Relaxed structures from a DFT study of these cases:
- isopropoxodimethylaluminium adsorbed on a full inhibitor layer of acetylacetone (enol) (bound by Hacac → C5H7O2* + ½ H2; 2.5 per nm²) on bare Ru(0001)
- the reaction AlMe2(OiPr) → AlMe(OiPr)* + Me* (AlMe2(OiPr) = isopropoxodimethylaluminium) at a full inhibitor layer of acetylacetone (enol) (bound by Hacac → C5H7O2* + ½ H2; 2.5 per nm²) on bare Ru(0001)
- the reaction [C5H6O2]H* + AlMe2(OiPr) → [C5H6O2]AlMe(OiPr)* + CH4 (AlMe2(OiPr) = isopropoxodimethylaluminium) at a full inhibitor layer of acetylacetone (enol) (bound by Hacac → C5H7O2* + ½ H2; 2.5 per nm²) on bare Ru(0001)
- isopropoxodimethylaluminium adsorbed on a full inhibitor layer of acetylacetone (enol) (bound by Hacac → C5H7O2* + ½ H2; 2.5 per nm²), less one molecule per cell, on bare Ru(0001)
- the reaction AlMe2(OiPr) → AlMe(OiPr)* + Me* (AlMe2(OiPr) = isopropoxodimethylaluminium) at a full inhibitor layer of acetylacetone (enol) (bound by Hacac → C5H7O2* + ½ H2; 2.5 per nm²), less one molecule per cell, on bare Ru(0001)

They can include metastable forms and reference structures, such as a clean host or a free molecule. Learned potentials proposed many of the starting structures, and made any amorphous part.

A slab (AlC20H34O7Ru100), relaxed in r2SCAN+rVV10 with the first 50 atoms held:
162
Lattice="13.485 0 0 -6.7425 11.6784 0 0 0 27.5" pbc="T T F"
Ru 0 1.557 6
Ru 2.697 1.557 6
Ru 5.394 1.557 6
Ru 8.091 1.557 6
Ru 10.788 1.557 6
Ru -1.349 3.893 6
Ru 1.348 3.893 6
Ru 4.045 3.893 6
Ru 6.742 3.893 6
Ru 9.439 3.893 6
Ru -2.697 6.229 6
Ru 0 6.229 6
Ru 2.697 6.229 6
Ru 5.394 6.229 6
Ru 8.091 6.229 6
Ru -4.046 8.564 6
Ru -1.349 8.564 6
Ru 1.348 8.564 6
Ru 4.045 8.564 6
Ru 6.742 8.564 6
Ru -5.394 10.9 6
Ru -2.697 10.9 6
Ru 0 10.9 6
Ru 2.697 10.9 6
Ru 5.394 10.9 6
Ru 1.348 0.779 8.126
Ru 4.045 0.779 8.126
Ru 6.742 0.779 8.126
Ru 9.439 0.779 8.126
Ru 12.136 0.779 8.126
Ru 0 3.114 8.126
Ru 2.697 3.114 8.126
Ru 5.394 3.114 8.126
Ru 8.091 3.114 8.126
Ru 10.788 3.114 8.126
Ru -1.349 5.45 8.126
Ru 1.348 5.45 8.126
Ru 4.045 5.45 8.126
Ru 6.742 5.45 8.126
Ru 9.439 5.45 8.126
Ru -2.697 7.786 8.126
Ru 0 7.786 8.126
Ru 2.697 7.786 8.126
Ru 5.394 7.786 8.126
Ru 8.091 7.786 8.126
Ru -4.046 10.121 8.126
Ru -1.349 10.121 8.126
Ru 1.348 10.121 8.126
Ru 4.045 10.121 8.126
Ru 6.742 10.121 8.126
Ru -0.003 1.554 10.249
Ru 2.691 1.555 10.222
Ru 10.786 1.554 10.248
Ru -1.348 3.9 10.247
Ru 1.353 3.905 10.247
Ru 4.053 3.894 10.246
Ru 5.393 6.223 10.238
Ru -1.348 8.565 10.24
Ru 1.352 8.577 10.248
Ru -5.395 10.89 10.24
Ru -2.708 10.898 10.239
Ru 0.011 10.911 10.247
Ru 2.708 10.907 10.226
Ru 5.393 1.564 10.252
Ru 8.106 1.554 10.261
Ru 6.747 3.889 10.261
Ru 9.441 3.895 10.258
Ru -2.705 6.231 10.252
Ru 0.009 6.219 10.261
Ru 2.711 6.216 10.252
Ru 8.092 6.236 10.267
Ru -4.047 8.558 10.255
Ru 4.045 8.558 10.267
Ru 6.742 8.566 10.274
Ru 5.384 10.904 10.256
Ru 12.138 0.749 12.279
Ru 1.341 0.809 12.298
Ru 4.068 0.773 12.292
Ru 6.711 0.792 12.303
Ru 0.025 3.079 12.31
Ru 2.688 3.065 12.293
Ru 5.383 3.087 12.285
Ru 8.091 3.115 12.32
Ru 10.83 3.11 12.272
Ru -1.335 5.442 12.273
Ru 6.743 5.42 12.28
Ru 9.474 5.432 12.347
Ru -2.65 7.794 12.302
Ru -0.005 7.795 12.256
Ru 2.679 7.804 12.299
Ru 5.379 7.781 12.319
Ru -4.046 10.146 12.309
Ru -1.367 10.135 12.259
Ru 1.319 10.108 12.325
Ru 4.072 10.133 12.282
Ru 6.684 10.15 12.304
Ru 1.305 5.477 12.363
Ru 8.083 7.797 12.361
Ru 9.507 0.818 12.486
Ru 4.09 5.376 12.461
C 1.33 2.264 14.025
H 0.429 2.772 14.44
H 2.222 2.768 14.447
C 4.874 5.881 14.422
C -3.817 7.047 14.431
O 2.62 7.574 14.402
O -2.696 7.728 14.371
O -4.24 10.005 14.398
H 1.335 1.236 14.453
C 9.464 1.757 14.453
O 8.372 2.677 14.547
H 6.959 5.223 14.477
C 9.732 5.609 14.506
C 1.051 5.774 14.546
C 2.384 6.262 14.463
O 5.086 7.286 14.5
C 8.395 7.745 14.549
C -5.237 9.158 14.55
C 1.008 10.017 14.499
H 6.615 10.605 14.482
C 1.169 11.419 14.504
C 9.212 0.355 14.584
Al 4.979 0.485 14.609
O 6.846 0.581 14.562
H 11.072 3.223 14.613
C 3.539 5.391 14.557
H 4.134 7.649 14.573
H 7.577 2.111 14.688
H -2.775 5.271 14.844
H 0.303 6.516 14.822
H 0.029 9.635 14.756
H 1.838 9.429 14.868
H 3.394 4.412 14.996
H 0.912 4.805 15.014
C 6.012 5.131 15.041
H 8.913 5.093 14.998
H 7.568 7.193 14.974
H -2.833 10.007 15.001
H 3.265 11.408 14.978
H 11.479 1.59 15.145
C 10.679 2.332 15.123
H 5.786 4.068 15.1
C 7.003 9.776 15.114
H 6.211 9.053 15.286
O -2.01 10.453 15.407
H 4.363 2.722 15.764
H 6.214 5.519 16.049
C 4.498 1.693 16.102
H 10.423 2.636 16.146
H 7.281 10.268 16.055
H -1.592 8.07 16.507
H 3.546 1.398 16.555
H -0.114 9.008 16.782
C -1.952 10.159 16.845
H 5.246 1.719 16.904
H -3.859 9.171 17.003
C -1.156 8.891 17.078
H -3.949 10.938 17.14
H -1.44 11.021 17.28
C -3.359 10.059 17.398
H -1.182 8.638 18.14
H -3.318 9.971 18.484
